Relaxed structures: MgI2 on BiITe

In the stack, the two sheets are strained by up to about 3% to share a cell.

The stack (Bi12I38Mg13Te12), relaxed in r2SCAN+rVV10:
75
Lattice="15.037 0 0 -7.5185 13.0224 0 0 0 25.0224" pbc="T T F"
I 2.506 -0.001 6.993
I 10.025 0 6.993
I -1.253 2.17 6.993
I 6.265 2.17 6.993
I 2.506 4.34 6.993
I 10.025 4.341 6.993
I -1.252 6.51 6.993
I 6.265 6.511 6.993
I -5.013 8.681 6.993
I 2.506 8.682 6.993
I -1.254 10.851 6.993
I 6.265 10.852 6.993
Bi 0.001 -0.001 9.071
Bi 3.76 2.171 9.073
Bi 11.277 2.168 9.072
Bi -0.002 4.342 9.073
Bi 7.518 4.34 9.077
Bi -3.76 6.511 9.078
Bi 3.758 6.512 9.078
Bi -0.001 8.682 9.077
Bi 7.52 8.682 9.074
Bi 3.759 10.85 9.076
Bi -3.758 10.852 9.076
Bi 0 13.021 9.078
Te 12.526 0.004 10.786
Te 1.256 2.167 10.783
Te 8.771 2.174 10.8
Te -2.502 4.345 10.792
Te 5.015 4.338 10.801
Te 1.258 6.511 10.798
Te 8.771 6.511 10.803
Te -2.505 8.68 10.802
Te 5.009 8.681 10.801
Te 8.766 10.847 10.792
Te 1.251 10.854 10.802
Te -2.507 13.017 10.798
I 8.986 0.499 14.672
I 4.935 1.511 14.674
I 0.884 2.511 14.69
I 11.873 3.502 14.681
I 7.827 4.51 14.669
I 3.776 5.516 14.67
I -0.274 6.514 14.673
I -4.316 7.515 14.667
I 6.677 8.517 14.676
I 2.626 9.517 14.671
I -1.424 10.522 14.667
I -5.468 11.527 14.683
I 5.52 12.52 14.687
Mg 0.313 0.174 16.349
Mg 10.141 5.178 16.347
Mg 6.084 6.187 16.35
Mg 2.043 7.182 16.348
Mg 11.301 1.179 16.353
Mg 7.25 2.174 16.351
Mg 3.2 3.176 16.354
Mg -0.847 4.177 16.353
Mg -1.999 8.182 16.353
Mg 8.991 9.177 16.351
Mg 4.947 10.203 16.352
Mg 0.887 11.187 16.353
Mg -3.162 12.191 16.353
I 2.623 0.838 18.017
I 13.612 1.839 18.018
I 9.563 2.841 18.017
I 5.514 3.841 18.019
I 1.466 4.845 18.018
I -2.582 5.845 18.018
I 8.406 6.845 18.019
I 4.357 7.852 18.018
I 0.31 8.851 18.018
I -3.737 9.853 18.019
I 7.253 10.855 18.018
I 3.2 11.859 18.019
I -0.847 12.859 18.017
